Relaxed structures from a DFT study of an As vacancy near the interface of Al2O3 on cation-terminated In0.5Ga0.5As(001)

They can include metastable forms and reference structures, such as a clean host or a free molecule. Learned potentials proposed many of the starting structures, and made any amorphous part.

A periodic cell (Al116As95Ga56H4In56O196, charge +3), relaxed in HSE06:
523
Lattice="11.849 11.7451 0 -11.849 11.7451 0 0.4268 0.5867 31.418" pbc="T T T"
Ga -2.738 3.176 0.047
In -5.327 5.582 0.033
O -4.229 10.383 0.02
O 7.52 10.399 0.034
In -11.414 11.842 0.002
In 0.405 11.848 0.023
In -5.393 17.178 0.03
Ga -2.777 14.808 0.125
Ga 2.586 3.246 0.198
Ga 2.596 15.062 0.228
In -0.338 6.523 0.268
In -0.255 18.116 0.267
Ga 8.791 9.103 0.374
In -5.736 11.786 0.393
In 6.085 11.849 0.365
Ga -2.959 9.194 0.641
Ga -8.938 9.187 0.826
Ga 2.914 9.217 0.833
As 4.336 4.643 1.53
As 4.348 16.485 1.51
As 7.582 13.626 1.56
As -4.287 19.058 1.636
As -1.58 4.696 1.665
As -4.321 7.41 1.724
As 10.361 10.63 1.658
As -4.226 13.482 1.663
As -1.593 16.384 1.684
As 1.585 7.477 1.817
As -1.41 10.727 1.764
As -10.209 13.349 1.802
As 1.649 13.377 1.797
As 1.566 19.21 1.824
As -7.422 10.63 1.996
As 4.46 10.68 2.039
Ga 9.312 12.417 2.802
In 5.672 8.546 2.865
In 0.068 3.204 3.09
In -5.956 14.922 3.072
In 0.027 14.892 3.144
In 5.906 15.062 3.074
Ga 3.072 6.024 3.182
Ga -2.953 6.071 3.232
In -5.848 8.938 3.231
In 0.001 9.105 3.215
Ga -2.849 12.041 3.214
Ga -2.985 17.719 3.248
Ga 3.11 17.844 3.204
In 0.018 20.889 3.189
Ga -8.854 12.058 3.376
Ga 2.92 12.059 3.413
As 1.668 4.595 4.641
As -4.232 10.49 4.619
As 1.662 16.367 4.608
As -1.563 19.299 4.616
As -1.544 1.799 4.695
As -4.343 4.637 4.68
As -7.494 7.589 4.727
As -1.554 7.566 4.661
As -10.197 10.483 4.725
As -7.414 13.496 4.728
As -1.558 13.519 4.714
As 4.38 13.587 4.662
As -4.342 16.282 4.681
As 4.314 7.522 4.772
As 1.6 10.505 4.761
In 0.066 0.25 6.11
Ga -2.945 3.242 6.141
In 0.076 6.113 6.099
Ga -2.903 9.051 6.139
In -5.823 11.943 6.124
In 0.093 17.834 6.116
Ga 3.026 3.172 6.17
In 5.983 6.028 6.155
In -5.88 6.137 6.181
Ga -8.839 9.046 6.213
Ga 2.953 9.063 6.195
In 0.009 12.023 6.186
Ga -2.929 14.906 6.206
Ga 2.977 14.994 6.191
In 5.679 12.305 6.46
Ga -2.6 20.405 6.502
As 1.636 1.709 7.619
As -1.53 4.659 7.598
As -4.272 7.604 7.625
As 1.636 7.564 7.639
As -7.451 10.529 7.623
As -1.557 10.517 7.628
As 10.306 10.536 7.614
As -4.279 13.421 7.648
As 1.653 13.467 7.633
As -1.527 16.396 7.614
As 4.385 16.409 7.646
As 1.637 19.31 7.636
As 4.37 4.636 7.652
As 4.361 10.473 7.681
As 7.638 13.45 7.651
As -4.323 19.238 7.709
In 0.049 3.184 9.093
Ga -2.888 6.139 9.077
Ga 3.018 6.111 9.108
In -5.873 9.061 9.113
In 0.03 9.052 9.096
Ga -8.824 11.993 9.089
Ga -2.901 11.974 9.127
Ga 2.987 12.01 9.147
In -5.866 14.907 9.108
In 0.055 14.928 9.119
In 5.987 14.957 9.131
Ga 3.02 17.864 9.122
In 0.064 20.782 9.124
In 5.991 9.054 9.177
Ga 8.943 11.945 9.173
Ga -2.865 17.798 9.162
As -4.24 4.68 10.559
As 1.63 4.674 10.559
As 4.392 7.548 10.586
As -1.527 7.568 10.579
As -10.21 10.538 10.554
As -4.269 10.51 10.582
As 1.619 10.52 10.566
As 7.584 10.504 10.624
As -1.525 13.446 10.584
As 10.328 13.446 10.576
As -7.471 13.462 10.568
As 4.394 13.472 10.574
As -4.269 16.377 10.589
As 1.637 16.424 10.571
As -1.524 19.31 10.591
As 4.4 19.312 10.575
Ga 3.008 3.212 12.006
Ga -2.911 9.023 12.043
Ga 2.986 9.028 11.999
In -5.826 12.032 12.034
Ga -2.872 14.939 12.05
Ga 3.011 14.967 12.019
Ga 8.971 14.957 12.032
Ga 2.989 20.774 11.993
In 0.074 6.133 12.091
In 6.029 6.124 12.094
Ga 8.955 9.005 12.078
In 0.061 11.99 12.091
In 6.018 12.045 12.062
In 11.919 11.985 12.087
In 0.084 17.874 12.109
In 6.026 17.882 12.079
As -7.472 10.504 13.37
As 4.38 10.498 13.377
As 1.634 1.804 13.49
As -1.501 4.635 13.546
As 4.394 4.642 13.491
As -1.554 10.476 13.503
As 10.304 10.48 13.511
As -4.247 13.529 13.505
As 1.639 13.547 13.491
As 7.612 13.542 13.505
As 4.404 16.396 13.491
As -4.217 7.569 13.583
As 1.647 7.628 13.559
As -1.503 16.38 13.554
As -4.219 19.308 13.598
As 1.65 19.381 13.564
Ga -8.789 12.014 14.777
Ga 3.061 12.013 14.781
In -5.875 9.137 14.897
In 5.979 9.137 14.91
Ga -2.873 12.024 14.914
Ga 8.981 12.03 14.919
Ga 3.047 6.114 14.954
In -5.889 14.939 15.011
In 5.961 14.945 15.014
Ga 3.049 17.863 14.954
In 0.077 3.221 15.104
Ga -2.84 6.057 15.081
In -0.05 8.998 15.067
In 0.078 14.964 15.105
Ga -2.837 17.796 15.094
In -0.046 20.744 15.078
As -10.267 10.711 16.233
As 1.582 10.705 16.228
As -4.411 10.756 16.32
As 7.445 10.759 16.328
As -7.339 13.219 16.341
As 4.515 13.217 16.34
As 4.496 7.566 16.389
As 4.493 19.317 16.387
As 1.756 4.702 16.498
As -1.483 13.34 16.49
As 10.371 13.343 16.496
As -4.226 16.286 16.538
As 7.629 16.288 16.533
As 1.757 16.447 16.495
As -1.465 7.441 16.679
As -1.466 19.188 16.687
Ga 2.894 9.059 17.42
Ga 2.89 20.807 17.424
Ga -3.092 9.112 17.512
Ga 8.76 9.114 17.527
Ga -8.764 14.661 17.645
Ga 3.083 14.659 17.639
In -5.433 6.46 17.798
In 6.418 6.462 17.81
In 0.421 0.518 18.035
In 0.419 12.261 18.024
Ga -2.979 14.569 18.009
Ga 8.873 14.573 18.012
O 1.531 8.004 18.167
O 1.52 19.756 18.169
In 0.489 6.202 18.304
In -5.751 12.143 18.296
In 6.102 12.146 18.301
In 0.489 17.947 18.302
O -4.468 8.168 18.404
O 7.382 8.17 18.419
O 1.635 2.139 18.598
O 1.63 13.884 18.59
O -3.992 13.242 18.933
O 7.866 13.241 18.935
O 4.355 15.09 18.944
H -2.204 3.73 19.016
O -7.491 15.092 18.951
H -2.205 15.468 19.015
O -9.021 10.029 19.094
O 2.836 10.024 19.091
O -3.078 10.161 19.131
O 8.774 10.16 19.148
O 3.427 6.045 19.52
O 3.412 17.785 19.511
Al 1.375 8.985 19.604
O -7.484 12.461 19.6
O 4.364 12.46 19.596
Al 1.363 20.737 19.605
O -6.098 10.269 19.676
O 5.755 10.272 19.684
O 0.766 4.652 19.764
Al 4.618 4.849 19.797
Al -4.609 9.309 19.769
Al 7.242 9.312 19.785
O 0.757 16.398 19.762
Al 4.609 16.594 19.789
O -5.739 17.585 19.8
O 6.099 17.587 19.786
O -0.317 9.359 19.853
O -0.183 11.785 19.939
O -0.331 21.103 19.865
O 11.675 11.783 19.951
Al 1.191 2.984 20.081
Al -1.632 10.653 20.134
Al -7.787 10.803 20.143
Al 4.064 10.802 20.142
Al 1.185 14.728 20.073
Al 10.216 10.66 20.15
O -0.015 6.987 20.475
O -0.029 18.733 20.483
Al -7.439 14.008 20.58
Al 4.408 14.008 20.574
O -0.343 2.524 20.817
Al -3.797 13.233 20.754
Al 8.061 13.23 20.757
O -0.347 14.267 20.813
O -5.536 13.961 20.907
O 6.316 13.952 20.902
Al 3.155 6.835 21
O 2.316 8.337 20.955
Al 3.144 18.581 20.989
O 2.304 20.083 20.952
O 2.645 2.963 21.094
O -2.239 12.251 21.12
O 9.617 12.254 21.127
O 2.639 14.706 21.086
Al 0.516 5.542 21.248
O -4.614 8.225 21.207
O 7.236 8.231 21.227
Al 0.507 17.287 21.246
Al -5.604 6.723 21.35
Al -0.802 8.364 21.347
Al 6.25 6.726 21.364
O -2.221 9.564 21.431
O -7.041 15.786 21.382
O 4.806 15.78 21.37
Al -0.811 20.11 21.36
O -3.241 14.86 21.492
O 8.612 14.858 21.492
O -2.227 21.328 21.461
Al -0.394 12.609 21.622
Al 11.46 12.616 21.635
O -8.623 10.646 21.794
O 3.228 10.646 21.793
Al -1.508 3.309 21.937
O -4.461 11.943 21.927
O 7.394 11.937 21.928
Al -1.513 15.049 21.932
Al 6.755 15.446 21.896
Al -5.094 15.451 21.905
O 2.178 5.688 21.994
O 4.608 6.961 21.995
O 2.172 17.433 21.989
O 4.601 18.7 21.977
O -0.829 4.928 22.23
O -7.503 12.963 22.171
O 4.345 12.963 22.166
O -0.839 16.671 22.227
O 6.992 17.197 22.341
Al 3.125 4.11 22.44
O -10.562 12.693 22.382
O 1.281 12.691 22.373
Al 3.116 15.851 22.431
O -4.854 17.203 22.361
O -1.912 7.407 22.475
Al -3.314 8.567 22.506
Al 8.527 8.576 22.536
O 0.39 9.07 22.524
Al 2.205 9.274 22.465
O -1.925 19.156 22.486
O 0.382 20.812 22.534
Al 2.198 21.021 22.462
Al -5.82 12.864 22.595
Al 6.029 12.859 22.585
Al -2.827 11.495 22.805
Al 9.029 11.485 22.81
Al -8.939 12.134 22.812
Al 2.905 12.137 22.805
O -0.943 11.459 23.029
O 10.91 11.461 23.041
O -0.798 2.332 23.242
O -0.805 14.079 23.241
O 6.578 14.458 23.348
O -5.272 14.464 23.356
Al -1.493 6.051 23.486
Al -1.503 17.789 23.48
O 1.658 3.769 23.609
O 2.938 8.133 23.635
O 1.644 15.516 23.596
O 2.935 19.876 23.622
O 4.216 4.805 23.686
O -3.26 9.969 23.684
O 8.589 9.975 23.721
O 4.21 16.54 23.673
Al 1.078 2.084 23.782
Al 3.864 6.602 23.787
Al 0.01 10.245 23.806
Al 1.067 13.831 23.771
Al 3.853 18.338 23.767
Al 0.008 21.989 23.818
O -4.204 7.693 23.856
O 7.642 7.703 23.887
Al -4.451 5.975 24.01
O -2.971 12.91 23.957
O 8.883 12.906 23.958
Al -4.46 17.73 24.033
O 1.844 10.363 24.056
O 1.841 22.105 24.058
O -2.814 5.167 24.226
O -2.819 16.928 24.25
O -9.019 13.074 24.346
O 2.823 13.082 24.335
O -0.019 6.387 24.425
O -5.65 12.234 24.362
O 6.2 12.228 24.357
O -0.04 18.136 24.428
Al -4.473 13.533 24.59
Al 7.378 13.529 24.579
Al 1.244 5.125 24.721
Al 1.227 16.873 24.709
O 5.293 6.826 24.8
O 5.288 18.561 24.768
Al -1.499 13.422 24.891
Al 10.354 13.417 24.892
Al -3.618 8.944 25.114
Al 2.465 9.024 25.087
Al 2.461 20.758 25.078
O 0.279 1.472 25.232
Al 8.232 8.951 25.157
O -0.762 9.561 25.226
O 0.277 13.225 25.226
Al -6.766 16.52 25.247
Al 5.089 16.523 25.226
O 6.864 16.566 25.233
O 2.681 17.694 25.233
O -0.774 21.311 25.241
O 2.694 5.946 25.261
O -4.99 16.571 25.255
O -5.45 9.58 25.434
O -2.301 7.552 25.546
O 6.407 9.585 25.48
O -2.321 19.317 25.596
Al -3.267 4.126 25.694
Al -0.363 7.791 25.697
Al -3.269 15.879 25.714
Al -0.375 19.537 25.705
O -1.579 3.344 25.77
Al -5.775 11.267 25.828
Al 6.064 11.277 25.827
O -1.581 15.095 25.775
Al -6.398 8.176 25.899
Al 5.457 8.178 25.939
Al -8.145 13.305 25.866
Al 3.691 13.322 25.854
O -7.227 14.885 25.968
O 4.622 14.888 25.957
O -3.991 14.262 26.071
O 7.852 14.256 26.065
O 1.327 8.344 26.21
O 3.797 8.835 26.209
O 1.317 20.087 26.201
O 3.793 20.566 26.195
O 1.066 4.344 26.311
O -2.058 12.23 26.277
O 9.782 12.231 26.292
O 1.059 16.097 26.302
O -7.255 11.905 26.532
O 4.584 11.924 26.525
O -3.168 9.668 26.715
Al -1.491 10.494 26.692
Al 10.366 10.502 26.712
Al 0.757 1.086 26.847
O 8.689 9.674 26.784
Al 0.757 12.822 26.836
O 4.585 17.203 26.925
Al 2.668 5.159 26.998
O 4.59 5.453 26.955
Al -2.363 6.611 27.028
O -0.605 6.57 27.029
O 0.302 11.195 27.044
Al 2.672 16.909 26.966
O -0.612 18.313 27.037
Al -0.4 3.673 27.071
O -5.205 7.537 27.12
O -9.444 13.311 27.112
O 2.398 13.329 27.103
Al -0.392 15.404 27.07
Al -2.367 18.356 27.062
O 0.287 22.95 27.06
O -3.048 5.015 27.236
O 6.665 7.542 27.165
O -4.909 12.054 27.195
O 6.922 12.052 27.206
O -3.06 16.766 27.267
Al -3.371 12.978 27.355
Al 8.462 12.983 27.358
Al 2.681 8.171 27.596
Al 2.682 19.913 27.585
Al -6.974 15.502 27.726
Al 4.868 15.52 27.712
O -0.3 2.083 27.882
O -0.294 13.816 27.876
O 2.034 6.513 27.992
O 2.039 18.253 27.962
Al 7.88 8.734 28.136
Al -4.018 8.752 28.076
Al 5.663 18.135 28.141
O 3.12 3.887 28.21
Al 5.671 6.378 28.162
O -0.895 9.398 28.167
O 3.111 15.649 28.191
O -0.878 21.135 28.197
Al -6.44 12.273 28.314
Al 5.379 12.313 28.297
Al 0.371 6.203 28.415
O 4.303 7.74 28.394
O 6.326 16.399 28.443
Al 0.391 17.922 28.393
O 4.284 19.461 28.389
O -2.848 7.382 28.473
O -6.939 13.951 28.468
O 4.89 13.98 28.478
O -2.975 14.375 28.528
O 8.856 14.383 28.532
O -5.519 16.387 28.472
O -2.814 19.138 28.529
Al 0.421 10.44 28.596
Al 0.43 22.192 28.609
O -0.073 4.511 28.663
O 2.033 9.586 28.683
O -5.426 9.743 28.738
Al -8.766 13.785 28.737
Al 3.059 13.817 28.731
Al -3.79 15.924 28.712
Al 8.057 15.954 28.687
O -0.071 16.241 28.662
O 2.038 21.334 28.662
O 6.519 9.709 28.842
O -2.706 11.993 28.819
O 9.112 11.993 28.836
O -8.115 11.976 29.111
O 3.717 11.988 29.094
Al -1.389 13.148 29.183
Al 10.441 13.157 29.183
Al -1.679 8.412 29.446
Al -6.528 8.611 29.494
Al 5.336 8.598 29.53
O -3.15 9.443 29.536
Al -1.586 20.112 29.485
Al -3.994 10.979 29.627
Al 7.813 10.983 29.629
O -0.263 7.163 29.676
O 8.793 9.454 29.701
Al -8.758 10.533 29.736
Al 3.086 10.549 29.739
O -0.119 11.78 29.685
O 11.707 11.785 29.69
O -0.201 18.873 29.677
O -5.649 7.091 29.79
O 6.186 7.06 29.825
O -5.374 12.152 29.779
O 6.436 12.168 29.762
O 1.725 2.157 29.91
O 1.722 13.931 29.925
Al 0.596 3.522 29.988
Al 0.582 15.279 30.014
O -3.52 4.747 30.407
O -0.995 2.678 30.546
O -3.544 16.407 30.456
O -7.607 9.449 30.576
O 4.258 9.477 30.584
O -0.991 14.403 30.563
H -7.737 14.996 30.671
H 4.085 15.063 30.664
O 1.43 4.631 31.069
O 1.407 16.423 31.085
O -1.299 8.707 31.207
O -9.691 10.803 31.204
O 2.186 10.841 31.225
O -1.235 20.35 31.26
